Relaxed structures: Fm-3m K2O(110) on Cc Cu2GeSe3(010)

3 cells of K2O(110) on 2 of Cu2GeSe3(010), with [1-1-2] along [101]; the film is strained by +1.5% and +0.5% in the plane and −0.5% along its normal. The learned potential PET-MAD placed the film on the substrate, for up to three pairs of terminations. DFT then relaxed up to 6 Å on each side of the interface, with the rest of the substrate held and the rest of the film rigid, and the same atoms of each slab alone.

The interface (32 Cu, 16 Ge, 54 K, 27 O and 48 Se atoms), relaxed in r2SCAN+rVV10:
177
Lattice="-4.5255 6.4211 0 -8.9833 -6.4211 0 0 0 56" pbc="T T F"
Se -9.167 0.842 6.883
Se -2.412 0.841 6.883
Se -6.918 -2.438 6.977
Se -4.689 3.983 6.977
Ge -4.931 -3.416 7.647
Ge -2.702 3.005 7.647
Cu -7.264 -0.235 7.775
Cu -0.509 -0.234 7.775
Cu -10.108 0.118 8.977
Cu -3.354 0.118 8.977
Se -7.903 -5.548 9.122
Cu -7.948 -3.128 9.054
Se -10.214 -2.309 9.085
Se -3.46 -2.309 9.085
Se -5.674 0.874 9.122
Cu -5.719 3.293 9.054
Cu -4.514 -3.216 11.048
Se -6.797 -2.346 11.047
Ge -6.862 0.155 11.023
Ge -0.108 0.155 11.023
Cu -2.285 3.204 11.048
Se -4.568 4.075 11.047
Se -9.137 0.816 11.062
Se -2.382 0.816 11.062
Se -7.89 -5.561 13.052
Ge -7.999 -3.069 13.076
Se -10.265 -2.385 13.05
Se -3.511 -2.385 13.05
Cu -10.145 0 13.06
Cu -3.391 0 13.06
Se -5.661 0.86 13.052
Ge -5.77 3.352 13.076
Cu -4.579 -3.177 15.033
Se -6.814 -2.346 14.994
Cu -6.842 0.034 14.966
Cu -0.087 0.034 14.966
Se -9.077 0.865 15.006
Se -2.323 0.865 15.006
Cu -2.35 3.244 15.033
Se -4.586 4.075 14.994
Se -8.003 -5.595 16.949
Cu -7.882 -3.21 16.94
Se -10.152 -2.351 16.948
Se -3.398 -2.351 16.948
Ge -10.262 0.141 16.923
Ge -3.507 0.141 16.923
Se -5.774 0.826 16.949
Cu -5.654 3.211 16.94
Se -6.888 -2.385 18.942
Se -9.038 0.86 18.943
Se -2.284 0.86 18.943
Se -4.659 4.036 18.942
Ge -4.622 -3.069 18.968
Cu -6.768 0 18.951
Cu -0.014 0 18.951
Ge -2.393 3.352 18.968
Se -7.929 -5.556 20.897
Cu -7.956 -3.177 20.925
Se -10.192 -2.346 20.885
Se -3.437 -2.346 20.885
Cu -10.219 0.034 20.858
Cu -3.464 0.034 20.858
Se -5.7 0.865 20.897
Cu -5.727 3.244 20.925
Cu -4.505 -3.21 22.831
Se -6.775 -2.351 22.84
Ge -6.884 0.141 22.815
Ge -0.13 0.141 22.815
Se -9.151 0.826 22.841
Se -2.397 0.826 22.841
Cu -2.276 3.211 22.831
Se -4.546 4.07 22.84
Se -7.909 -5.556 24.842
Ge -8.037 -3.058 24.819
Se -10.312 -2.391 24.837
Se -3.496 -2.367 24.829
Cu -10.181 -0.013 24.839
Se -5.604 0.869 24.813
Ge -5.77 3.358 24.84
Cu -3.331 0.02 24.925
Se -6.698 -2.358 26.651
Cu -6.803 0.049 26.71
Cu -0.097 0.107 26.791
Se -9.033 0.849 26.755
Cu -2.39 3.141 26.79
Se -4.613 4.098 26.77
Cu -8.927 3.219 26.869
Se -2.391 0.773 27.025
Cu -8.304 -3.624 27.858
Cu -6.462 3.173 27.949
Se -10.181 -2.439 28.703
Ge -10.011 -0.027 28.728
Se -12.328 0.699 28.732
Se -5.851 0.986 28.732
Se -3.843 -2.313 29.029
Ge -3.667 0.125 28.995
K -7.171 -1.556 29.849
O -9.265 0.281 30.298
K -5.387 5.23 30.3
O -3.128 0.436 30.621
K -10.118 -4.515 31.1
K -7.419 1.985 31.164
K -6.627 -4.557 31.38
K -11.201 -1.378 31.491
O -13.043 0.181 32.051
K -3.951 -1.406 32.686
K -4.096 1.859 32.868
O -6.452 -2.928 33.407
K -8.61 -1.413 33.402
O -6.551 3.149 33.382
O -10.922 -3.085 33.474
K -4.413 4.86 33.744
K -8.708 -4.584 33.857
K -8.838 2.201 34.078
K -6.381 -1.523 35.618
O -4.191 0.004 35.644
K -6.281 1.588 35.578
K -10.967 -1.616 35.675
O -8.761 0.073 35.656
K -2.096 1.601 35.66
K -6.623 4.831 35.702
O -13.279 0.023 35.886
K -11.082 1.501 35.863
K -8.73 -4.813 37.93
O -10.987 -3.208 37.93
O -6.484 -3.208 37.93
K -8.742 -1.602 37.93
K -4.239 -1.602 37.93
K -8.753 1.608 37.93
K -4.25 1.608 37.93
O -6.507 3.213 37.93
K -4.261 4.819 37.93
K -10.993 -1.602 40.158
K -6.49 -1.602 40.158
O -13.25 0.003 40.158
O -8.747 0.003 40.158
O -4.244 0.003 40.158
K -11.004 1.608 40.158
K -6.501 1.608 40.158
K -1.998 1.608 40.158
K -6.513 4.819 40.158
K -8.73 -4.813 42.385
O -10.987 -3.208 42.385
O -6.484 -3.208 42.385
K -8.742 -1.602 42.385
K -4.239 -1.602 42.385
K -8.753 1.608 42.385
K -4.25 1.608 42.385
O -6.507 3.213 42.385
K -4.261 4.819 42.385
K -10.993 -1.602 44.613
K -6.49 -1.602 44.613
O -13.25 0.003 44.613
O -8.747 0.003 44.613
O -4.244 0.003 44.613
K -11.004 1.608 44.613
K -6.501 1.608 44.613
K -1.998 1.608 44.613
K -6.513 4.819 44.613
K -8.734 -4.794 46.816
K -8.739 -1.622 46.812
K -4.236 -1.622 46.812
K -8.756 1.627 46.816
K -4.253 1.627 46.816
K -4.259 4.799 46.812
O -10.992 -3.208 46.95
O -6.489 -3.208 46.95
O -6.512 3.213 46.95
O -13.253 0.002 48.842
O -8.75 0.002 48.842
O -4.247 0.002 48.842
K -10.989 -1.495 49.126
K -6.486 -1.495 49.126
K -11.004 1.505 49.125
K -6.501 1.505 49.125
K -1.998 1.505 49.125
K -6.509 4.926 49.126

The strained slab of Fm-3m K2O(110) alone (54 K and 27 O atoms), relaxed in r2SCAN+rVV10:
81
Lattice="-4.5255 6.4211 0 -8.9833 -6.4211 0 0 0 32" pbc="T T F"
K -10.984 -1.502 7.043
K -6.481 -1.502 7.043
K -10.999 1.498 7.041
K -6.497 1.498 7.041
K -1.994 1.498 7.041
K -6.503 4.919 7.043
O -13.245 -0.006 7.337
O -8.742 -0.006 7.337
O -4.239 -0.006 7.337
O -10.985 -3.216 9.21
O -6.482 -3.216 9.21
O -6.505 3.206 9.21
K -8.726 -4.803 9.357
K -8.733 -1.63 9.36
K -4.23 -1.63 9.36
K -8.749 1.618 9.357
K -4.246 1.618 9.357
K -4.253 4.791 9.36
K -10.987 -1.608 11.541
K -6.484 -1.608 11.541
K -10.998 1.593 11.54
K -6.495 1.593 11.54
K -1.992 1.593 11.54
K -6.506 4.813 11.541
O -13.245 -0.007 11.598
O -8.742 -0.007 11.598
O -4.239 -0.007 11.598
K -8.723 -4.825 13.764
O -10.98 -3.219 13.764
O -6.477 -3.219 13.764
K -8.735 -1.614 13.764
K -4.232 -1.614 13.764
K -8.746 1.596 13.764
K -4.243 1.597 13.764
O -6.5 3.202 13.764
K -4.254 4.807 13.764
K -10.986 -1.614 15.991
K -6.483 -1.614 15.991
O -13.243 -0.009 15.991
O -8.74 -0.009 15.991
O -4.237 -0.009 15.991
K -10.997 1.597 15.991
K -6.494 1.596 15.991
K -1.992 1.597 15.991
K -6.506 4.807 15.991
K -8.723 -4.825 18.219
O -10.98 -3.219 18.219
O -6.477 -3.219 18.219
K -8.735 -1.614 18.219
K -4.232 -1.614 18.219
K -8.746 1.596 18.219
K -4.243 1.597 18.219
O -6.5 3.202 18.219
K -4.254 4.807 18.219
K -10.986 -1.614 20.446
K -6.483 -1.614 20.446
O -13.243 -0.009 20.446
O -8.74 -0.009 20.446
O -4.237 -0.009 20.446
K -10.997 1.597 20.446
K -6.494 1.596 20.446
K -1.992 1.597 20.446
K -6.506 4.807 20.446
K -8.727 -4.806 22.649
K -8.732 -1.634 22.645
K -4.229 -1.634 22.645
K -8.749 1.615 22.649
K -4.246 1.615 22.649
K -4.252 4.787 22.645
O -10.985 -3.219 22.783
O -6.482 -3.219 22.783
O -6.505 3.202 22.783
O -13.246 -0.01 24.675
O -8.743 -0.01 24.675
O -4.24 -0.01 24.675
K -10.982 -1.507 24.959
K -6.479 -1.507 24.959
K -10.997 1.493 24.958
K -6.494 1.493 24.958
K -1.991 1.493 24.958
K -6.502 4.914 24.959
